Relaxed structures from a DFT study of F on O's site in amorphous In-Ga-Zn oxide (In:Ga:Zn = 1:1:2)

They can include metastable forms and reference structures, such as a clean host or a free molecule. Learned potentials proposed many of the starting structures, and made any amorphous part.

A periodic cell (FGa18In18O89Zn36, charge +1), relaxed in r2SCAN:
162
Lattice="12.8336 0 0 0 12.8336 0 0 0 12.8336" pbc="T T T"
O 7.836 9.364 0.048
O 2.196 12.609 0.044
O 3.048 7.215 0.077
Zn 4.894 7.918 0.052
Zn 5.719 12.352 0.075
O 11.463 5.367 0.159
O 8.101 5.922 0.206
Zn 11.796 1.701 0.547
O 7.604 12.713 0.675
Zn 8.108 7.65 1.031
Ga 8.295 1.668 1.118
O 3.637 2.095 1.138
O 12.455 12.739 1.128
O 0.637 7.153 1.24
O 10.135 7.845 1.213
Zn 3.069 11.217 1.307
Ga 2.123 1.085 1.407
O 10.114 1.413 1.417
O 0.787 2.388 1.404
O 1.588 10.064 1.363
O 9.939 10.677 1.377
Zn 7.938 10.831 1.389
O 5.549 4.598 1.472
Ga 2.217 6.214 1.464
O 4.875 11.519 1.58
O 5.483 7.763 1.846
In 11.598 6.499 1.962
Zn 4.119 3.546 2.275
In 10.771 12.404 2.253
Zn 10.38 9.199 2.59
O 2.531 4.783 2.66
O 7.852 2.178 2.817
Zn 0.73 3.641 2.847
In 6.341 5.962 2.782
Zn 1.071 8.771 2.825
O 2.485 0.033 2.91
O 7.978 7.18 2.898
O 2.628 7.49 3.024
O 7.095 10.544 3.1
Ga 4.386 8.102 3.243
O 12.018 8.437 3.236
O 12.148 5.001 3.273
Ga 5.372 11.118 3.302
Zn 1.033 11.849 3.582
O 9.227 12.432 3.655
Zn 6.525 2.905 3.94
O 4.232 9.786 3.941
O 12.107 12.434 3.887
O 4.626 2.747 4.049
Zn 3.73 0.891 4.203
O 4.88 6.61 4.314
O 9.417 9.409 4.3
Ga 8.417 10.949 4.316
In 9.098 1.538 4.431
O 1.107 10.115 4.42
O 7.044 4.817 4.464
In 2.922 5.788 4.521
Ga 8.464 7.822 4.526
O 5.22 12.435 4.576
O 0.701 3.293 4.763
Zn 11.958 9.507 4.851
O 9.777 6.553 4.955
Ga 12.56 4.829 5.093
Ga 8.804 5.018 5.224
Zn 2.779 9.754 5.243
O 1.061 6.16 5.315
O 9.346 3.332 5.389
O 7.202 1.558 5.554
O 7.069 7.836 5.696
Ga 11.713 12.599 5.664
O 3.068 1.397 5.947
Ga 6.464 12.767 5.918
O 10.337 0.888 6.027
O 7.724 11.381 5.967
O 11.172 10.87 6.108
Zn 1.283 2.146 6.171
In 4.373 2.918 6.287
O 3.751 4.974 6.255
In 6.092 5.889 6.261
O 2.739 8.185 6.401
O 12.149 8.237 6.357
O 0.418 0.353 6.531
Zn 10.76 6.785 6.639
Ga 0.987 7.474 6.578
O 11.656 5.011 6.669
F 2.888 11.449 6.719
Zn 7.879 2.953 6.849
O 8.127 5.373 6.93
Zn 7.062 9.283 6.953
O 6.1 3.744 7.091
O 5.128 9.679 7.215
Zn 9.418 11.307 7.174
Zn 11.934 9.82 7.563
O 5.671 12.642 7.588
Ga 4.122 8.183 7.699
Ga 4.465 11.28 7.729
O 1.383 3.391 7.772
O 8.733 9.626 7.762
Ga 1.266 12.228 7.815
Zn 10.414 1.569 7.857
Zn 2.834 4.716 7.962
O 5.345 6.865 7.992
Zn 12.486 4.124 8.202
O 0.764 10.577 8.23
O 0.756 6.958 8.3
O 8.984 2.864 8.444
O 10.254 12.463 8.439
O 3.931 2.987 8.453
O 10.066 6.803 8.482
In 8.945 5.028 8.817
O 11.771 2.365 8.995
Zn 2.27 2.369 9.2
O 1.687 0.44 9.265
In 5.709 3.579 9.256
O 3.253 8.494 9.3
O 11.484 9.178 9.314
In 9.279 8.72 9.496
O 4.056 11.559 9.48
Ga 2.011 7.183 9.6
O 6.717 1.807 9.735
O 2.942 5.612 9.662
In 11.814 7.092 9.702
In 5.769 0.013 9.814
Zn 6.191 6.834 9.842
O 7.077 5.034 9.858
O 12.369 5.076 10.021
O 7.231 8.484 10.048
Zn 12.77 1.118 10.122
Zn 0.185 10.223 10.088
Ga 10.508 12.095 10.185
In 8.547 2.379 10.579
Zn 11.362 3.524 10.648
Zn 3.59 9.972 10.569
O 9.6 4.268 10.743
O 12.291 12.113 10.712
Zn 2.777 0.131 10.98
O 0.793 7.333 10.989
O 9.575 10.652 10.95
O 9.598 0.651 11.083
O 2.456 2.186 11.121
O 10.146 7.56 11.12
O 6.781 11.489 11.061
O 1.795 10.244 11.266
O 4.979 3.795 11.368
Ga 6.72 9.636 11.374
O 4.686 0.439 11.582
In 3.621 5.433 11.608
O 5.441 6.474 11.643
O 12.43 2.324 11.698
Zn 8.443 12.137 11.821
Zn 0.184 5.609 11.928
O 4.95 9.536 11.857
Zn 4.207 2.237 12.142
Zn 9.782 5.783 12.13
O 12.281 9.634 12.292
Zn 1.292 3.06 12.383
In 6.647 4.657 12.419
In 10.265 9.261 12.45
O 7.725 2.725 12.54
In 1.312 8.586 12.614
In 0.406 11.446 12.641
O 1.884 4.88 12.691

A periodic cell (FGa18In18O89Zn36, charge +1), relaxed in HSE06:
162
Lattice="12.8336 0 0 0 12.8336 0 0 0 12.8336" pbc="T T T"
Zn 4.884 7.907 0.045
O 2.187 12.613 0.049
O 3.035 7.213 0.061
O 7.841 9.361 0.051
Zn 5.723 12.371 0.101
O 11.465 5.377 0.157
O 8.097 5.915 0.174
Zn 11.812 1.689 0.547
O 7.609 12.711 0.674
Zn 8.126 7.628 1.021
Ga 8.302 1.667 1.122
O 3.634 2.107 1.129
O 12.445 12.721 1.126
O 0.639 7.154 1.224
O 10.146 7.845 1.21
O 1.593 10.058 1.343
Zn 3.063 11.228 1.298
Ga 2.135 1.09 1.409
O 10.117 1.399 1.398
O 0.796 2.383 1.401
O 9.945 10.677 1.385
Zn 7.945 10.822 1.394
O 5.586 4.586 1.514
Ga 2.22 6.225 1.455
O 4.867 11.525 1.593
O 5.458 7.75 1.846
In 11.61 6.505 1.944
In 10.765 12.407 2.249
Zn 4.124 3.546 2.278
Zn 10.377 9.193 2.595
O 2.54 4.801 2.651
O 7.865 2.161 2.823
Zn 0.724 3.648 2.837
In 6.324 5.982 2.806
Zn 1.071 8.787 2.812
O 2.483 0.052 2.917
O 7.96 7.186 2.896
O 2.621 7.496 3.019
O 7.092 10.566 3.103
Ga 4.372 8.107 3.238
O 12.023 8.449 3.23
O 12.155 5.024 3.263
Ga 5.369 11.122 3.31
Zn 1.025 11.876 3.588
O 9.239 12.433 3.664
Zn 6.543 2.919 3.934
O 4.237 9.784 3.943
O 12.092 12.428 3.885
O 4.643 2.749 4.049
Zn 3.748 0.896 4.215
O 4.865 6.624 4.314
O 9.393 9.405 4.291
Ga 8.417 10.955 4.315
In 9.086 1.523 4.448
O 1.123 10.131 4.409
O 7.035 4.835 4.473
In 2.924 5.795 4.509
Ga 8.455 7.818 4.522
O 5.223 12.426 4.593
O 0.684 3.291 4.748
Zn 11.993 9.509 4.853
O 9.759 6.553 4.961
Ga 12.568 4.835 5.079
Ga 8.797 5.017 5.222
Zn 2.783 9.755 5.246
O 1.078 6.154 5.316
O 9.324 3.33 5.364
O 7.204 1.546 5.562
O 7.075 7.818 5.705
Ga 11.702 12.597 5.661
O 3.079 1.428 5.948
Ga 6.468 12.76 5.933
O 10.346 0.9 6.025
O 7.735 11.387 5.964
O 11.175 10.868 6.109
Zn 1.282 2.151 6.159
O 3.74 4.979 6.24
In 4.37 2.946 6.276
In 6.108 5.886 6.282
O 2.73 8.195 6.413
O 12.161 8.232 6.352
O 0.423 0.342 6.51
Zn 10.759 6.775 6.641
Ga 0.989 7.461 6.579
O 11.67 5.014 6.652
F 2.895 11.46 6.748
Zn 7.875 2.962 6.842
O 8.133 5.353 6.933
Zn 7.055 9.258 6.969
O 6.091 3.749 7.084
O 5.122 9.68 7.237
Zn 9.416 11.289 7.182
Zn 11.944 9.81 7.561
O 5.689 12.625 7.607
Ga 4.115 8.184 7.703
O 1.387 3.389 7.768
O 8.718 9.62 7.787
Ga 4.47 11.281 7.75
Ga 1.252 12.237 7.814
Zn 10.398 1.559 7.87
Zn 2.833 4.718 7.96
O 5.343 6.872 7.985
Zn 12.492 4.123 8.195
O 0.75 10.594 8.24
O 0.75 6.961 8.3
O 10.253 12.45 8.444
O 8.964 2.857 8.45
O 3.942 3.016 8.45
O 10.06 6.785 8.49
In 8.938 5.015 8.818
O 11.771 2.365 8.987
Zn 2.293 2.353 9.179
O 1.677 0.443 9.258
In 5.716 3.572 9.255
O 3.243 8.491 9.296
O 11.477 9.166 9.309
In 9.282 8.708 9.502
O 4.065 11.566 9.495
Ga 1.998 7.189 9.6
O 2.933 5.626 9.661
In 11.805 7.092 9.7
In 5.781 0.002 9.83
O 6.701 1.805 9.754
O 7.07 5.03 9.824
Zn 6.2 6.827 9.856
O 12.357 5.088 10.016
Zn 12.764 1.122 10.129
O 7.246 8.473 10.064
Zn 0.171 10.232 10.094
Ga 10.501 12.095 10.188
In 8.529 2.38 10.585
Zn 11.365 3.524 10.631
Zn 3.589 9.964 10.569
O 9.593 4.249 10.732
O 12.279 12.118 10.723
Zn 2.783 0.135 10.984
O 0.781 7.344 10.983
O 9.588 10.652 10.966
O 9.575 0.653 11.059
O 2.463 2.176 11.11
O 10.152 7.571 11.12
O 6.791 11.479 11.05
O 1.791 10.242 11.272
O 4.987 3.803 11.376
Ga 6.73 9.633 11.378
O 4.699 0.435 11.589
In 3.618 5.43 11.591
O 12.432 2.334 11.698
O 5.433 6.452 11.651
O 4.961 9.521 11.845
Zn 8.444 12.133 11.82
Zn 0.187 5.617 11.922
Zn 4.209 2.235 12.129
Zn 9.785 5.769 12.117
O 12.281 9.642 12.294
Zn 1.302 3.053 12.376
O 7.722 2.725 12.549
In 6.634 4.645 12.458
In 10.273 9.262 12.452
In 1.305 8.588 12.605
In 0.405 11.442 12.644
O 1.891 4.878 12.67

A periodic cell (FGa18In18O89Zn36, charge -1), relaxed in r2SCAN:
162
Lattice="12.8336 0 0 0 12.8336 0 0 0 12.8336" pbc="T T T"
Zn 4.872 7.898 0.035
O 3.034 7.184 0.06
O 7.835 9.389 0.085
Zn 5.733 12.395 0.112
O 11.439 5.377 0.157
O 8.076 5.941 0.23
Zn 11.772 1.673 0.493
O 7.628 12.741 0.714
O 3.587 2.122 1.137
Zn 8.043 7.673 1.075
O 12.437 12.731 1.065
Ga 8.328 1.681 1.158
O 0.631 7.131 1.249
O 10.07 7.824 1.198
O 1.646 10.017 1.333
Ga 2.086 1.076 1.372
O 0.75 2.387 1.387
O 9.948 10.692 1.427
Zn 7.96 10.866 1.418
Zn 3.059 11.261 1.354
O 10.14 1.405 1.456
O 5.55 4.566 1.484
Ga 2.21 6.183 1.454
O 4.895 11.516 1.583
O 5.509 7.71 1.809
In 11.57 6.497 1.965
Zn 4.115 3.511 2.319
In 10.848 12.398 2.313
Zn 10.324 9.165 2.592
O 2.515 4.759 2.667
O 2.469 0.008 2.83
In 6.351 5.923 2.796
Zn 1.019 8.71 2.767
O 7.894 2.2 2.862
Zn 0.715 3.615 2.853
O 7.946 7.199 2.952
O 2.65 7.449 2.987
O 7.117 10.55 3.119
Ga 4.402 8.081 3.196
O 11.931 8.327 3.213
O 12.131 4.987 3.275
Ga 5.384 11.116 3.308
O 9.273 12.439 3.697
Zn 1.147 11.774 3.77
O 4.261 9.752 3.883
O 12.203 12.438 3.93
Zn 6.529 2.87 3.975
O 4.641 2.75 4.073
Zn 3.637 0.734 4.3
O 4.888 6.609 4.303
O 9.406 9.416 4.329
O 0.998 9.904 4.35
Ga 8.423 10.973 4.346
In 9.114 1.537 4.489
O 7.025 4.816 4.499
In 2.918 5.801 4.51
O 5.298 12.484 4.526
Ga 8.411 7.857 4.587
O 0.705 3.31 4.779
Zn 11.909 9.457 4.823
O 9.724 6.575 4.991
Ga 12.566 4.849 5.092
Zn 2.764 9.776 5.185
F 2.653 11.732 5.209
Ga 8.761 5.036 5.279
O 1.059 6.189 5.315
O 9.303 3.349 5.452
O 7.215 1.527 5.608
O 7.008 7.94 5.742
Ga 11.795 12.601 5.719
O 10.432 0.939 6.024
O 3.053 1.482 5.966
O 7.697 11.389 5.99
Ga 6.403 12.754 5.992
O 11.128 10.888 6.089
Zn 1.234 2.137 6.203
In 4.382 2.966 6.266
O 3.757 5.027 6.264
In 6.053 5.967 6.289
O 2.731 8.242 6.395
O 12.119 8.236 6.362
O 0.468 0.351 6.615
Zn 10.749 6.793 6.648
Ga 0.988 7.529 6.562
O 11.648 5.022 6.662
Zn 7.847 2.929 6.888
O 8.085 5.464 6.964
Zn 6.916 9.445 6.985
O 6.1 3.778 7.107
Zn 9.414 11.283 7.186
O 5.005 9.907 7.314
Zn 11.96 9.867 7.525
O 5.563 12.674 7.627
Ga 4.099 8.351 7.715
Ga 4.031 11.536 7.728
Ga 1.68 12.194 7.673
O 1.369 3.412 7.787
O 8.645 9.649 7.792
Zn 10.408 1.587 7.854
Zn 2.82 4.723 7.962
O 5.31 6.991 7.993
O 0.788 10.634 8.091
Zn 12.474 4.141 8.204
O 0.757 6.989 8.287
O 3.925 3.023 8.449
O 8.982 2.898 8.458
O 10.064 6.824 8.492
O 10.156 12.496 8.457
In 8.923 5.058 8.832
O 11.748 2.385 8.992
Zn 2.284 2.324 9.178
O 1.665 0.442 9.29
In 5.709 3.566 9.266
O 3.225 8.524 9.336
O 11.498 9.23 9.297
In 9.271 8.747 9.496
Ga 2.006 7.198 9.596
O 6.744 1.806 9.733
O 2.931 5.625 9.659
In 11.819 7.142 9.695
O 4.065 11.634 9.658
Zn 6.153 6.864 9.828
In 5.807 12.818 9.811
O 7.053 5.059 9.852
Zn 0.277 10.349 9.925
Zn 12.79 1.095 10.046
O 12.332 5.102 10.01
O 7.245 8.473 10.11
Ga 10.496 12.099 10.183
In 8.554 2.389 10.599
Zn 11.348 3.529 10.637
Zn 3.588 10 10.595
O 12.275 12.092 10.691
O 9.586 4.292 10.759
Zn 2.865 0.124 10.933
O 0.779 7.314 10.988
O 9.574 10.661 10.969
O 9.615 0.665 11.112
O 2.497 2.226 11.118
O 10.15 7.586 11.115
O 6.81 11.492 11.105
O 1.741 10.209 11.231
O 4.994 3.802 11.37
Ga 6.719 9.647 11.408
O 4.782 0.515 11.618
In 3.601 5.411 11.598
O 5.42 6.464 11.629
O 12.423 2.312 11.659
Zn 0.16 5.595 11.916
O 4.949 9.523 11.873
Zn 8.46 12.154 11.857
Zn 9.759 5.829 12.137
Zn 4.208 2.257 12.166
Zn 1.286 3.033 12.362
In 6.639 4.667 12.426
In 10.25 9.271 12.472
O 12.259 9.606 12.46
O 7.757 2.743 12.575
In 1.292 8.57 12.604
In 0.421 11.419 12.61
O 1.858 4.867 12.684
O 2.205 12.607 12.827

A periodic cell (FGa18In18O89Zn36, charge -1), relaxed in HSE06:
162
Lattice="12.8336 0 0 0 12.8336 0 0 0 12.8336" pbc="T T T"
O 3.024 7.183 0.046
Zn 4.864 7.892 0.026
O 2.197 12.613 0.001
O 7.837 9.388 0.085
Zn 5.733 12.42 0.145
O 11.442 5.388 0.158
O 8.074 5.935 0.199
Zn 11.791 1.663 0.496
O 7.63 12.737 0.711
O 3.596 2.131 1.133
Zn 8.063 7.654 1.059
O 12.424 12.713 1.063
Ga 8.335 1.677 1.162
O 0.634 7.13 1.229
O 10.082 7.825 1.192
O 1.651 10.011 1.316
Ga 2.105 1.083 1.375
O 10.143 1.394 1.442
O 0.765 2.381 1.384
Ga 2.212 6.192 1.444
O 9.953 10.692 1.437
Zn 7.965 10.857 1.422
Zn 3.049 11.276 1.359
O 5.584 4.561 1.523
O 4.888 11.52 1.598
O 5.482 7.7 1.809
In 11.585 6.506 1.951
Zn 4.123 3.512 2.323
In 10.842 12.401 2.312
Zn 10.319 9.158 2.595
O 2.524 4.773 2.66
O 2.47 0.021 2.835
Zn 0.709 3.621 2.844
In 6.335 5.948 2.818
Zn 1.019 8.726 2.756
O 7.905 2.18 2.869
O 7.932 7.208 2.945
O 2.641 7.45 2.981
O 7.116 10.567 3.123
Ga 4.385 8.084 3.191
O 11.936 8.333 3.202
O 12.139 5.008 3.266
Ga 5.384 11.116 3.317
O 9.282 12.438 3.705
Zn 1.14 11.801 3.787
O 4.262 9.749 3.882
O 12.186 12.432 3.93
Zn 6.549 2.887 3.972
O 4.662 2.756 4.074
Zn 3.656 0.736 4.311
O 4.873 6.621 4.302
O 9.39 9.413 4.322
O 1.006 9.917 4.338
Ga 8.423 10.976 4.346
In 9.102 1.52 4.507
O 7.019 4.839 4.504
In 2.92 5.806 4.5
O 5.304 12.472 4.543
Ga 8.404 7.854 4.581
O 0.685 3.301 4.764
Zn 11.935 9.451 4.824
O 9.708 6.574 4.998
Ga 12.574 4.849 5.08
Zn 2.763 9.782 5.184
F 2.656 11.737 5.211
Ga 8.755 5.035 5.276
O 1.075 6.179 5.317
O 9.279 3.346 5.427
O 7.22 1.511 5.62
O 7.014 7.924 5.747
Ga 11.785 12.6 5.719
O 10.432 0.944 6.026
O 3.065 1.51 5.961
O 7.705 11.385 5.99
Ga 6.408 12.744 6.008
O 11.132 10.884 6.094
Zn 1.236 2.138 6.194
O 3.748 5.029 6.249
In 4.379 2.991 6.253
In 6.067 5.968 6.307
O 12.131 8.227 6.358
O 2.72 8.252 6.404
O 0.472 0.341 6.593
O 11.66 5.021 6.646
Ga 0.993 7.514 6.564
Zn 10.75 6.782 6.65
Zn 7.84 2.938 6.88
O 8.088 5.444 6.966
Zn 6.914 9.429 6.994
O 6.089 3.782 7.1
Zn 9.414 11.267 7.193
O 5.001 9.906 7.329
Zn 11.975 9.856 7.524
O 5.579 12.659 7.646
Ga 4.093 8.354 7.716
Ga 4.034 11.541 7.743
Ga 1.67 12.197 7.678
O 1.374 3.413 7.784
O 8.637 9.644 7.815
Zn 10.391 1.576 7.869
Zn 2.822 4.726 7.96
O 5.307 6.998 7.986
O 0.777 10.646 8.11
Zn 12.48 4.141 8.199
O 0.753 6.989 8.287
O 3.936 3.048 8.447
O 8.96 2.891 8.464
O 10.059 6.802 8.5
O 10.155 12.483 8.464
In 8.914 5.043 8.832
O 11.745 2.388 8.985
Zn 2.305 2.316 9.162
O 1.655 0.454 9.286
In 5.714 3.56 9.266
O 3.217 8.52 9.332
O 11.49 9.215 9.291
In 9.274 8.734 9.5
Ga 1.996 7.203 9.596
O 2.924 5.638 9.66
In 11.811 7.14 9.692
O 4.062 11.647 9.672
O 6.726 1.806 9.751
O 7.044 5.055 9.82
Zn 6.162 6.86 9.837
In 5.809 12.81 9.824
Zn 0.26 10.356 9.937
O 12.324 5.112 10.01
Zn 12.783 1.098 10.05
O 7.261 8.462 10.121
Ga 10.488 12.101 10.191
In 8.532 2.39 10.607
Zn 11.351 3.529 10.622
Zn 3.587 9.997 10.591
O 9.577 4.272 10.747
O 12.262 12.098 10.704
Zn 2.864 0.128 10.934
O 0.769 7.328 10.98
O 9.586 10.66 10.985
O 9.589 0.669 11.091
O 2.505 2.218 11.111
O 10.157 7.595 11.113
O 6.823 11.482 11.077
O 1.738 10.211 11.238
O 5.001 3.812 11.381
Ga 6.73 9.647 11.405
O 4.794 0.509 11.627
In 3.6 5.412 11.584
O 5.414 6.446 11.636
O 12.423 2.322 11.661
Zn 0.164 5.61 11.915
O 4.961 9.509 11.855
Zn 8.454 12.15 11.852
Zn 9.764 5.815 12.125
Zn 4.211 2.255 12.155
Zn 1.294 3.029 12.353
In 6.626 4.657 12.465
In 10.261 9.272 12.473
O 12.262 9.615 12.457
O 7.754 2.743 12.586
In 1.286 8.575 12.595
In 0.423 11.418 12.617
O 1.866 4.867 12.666
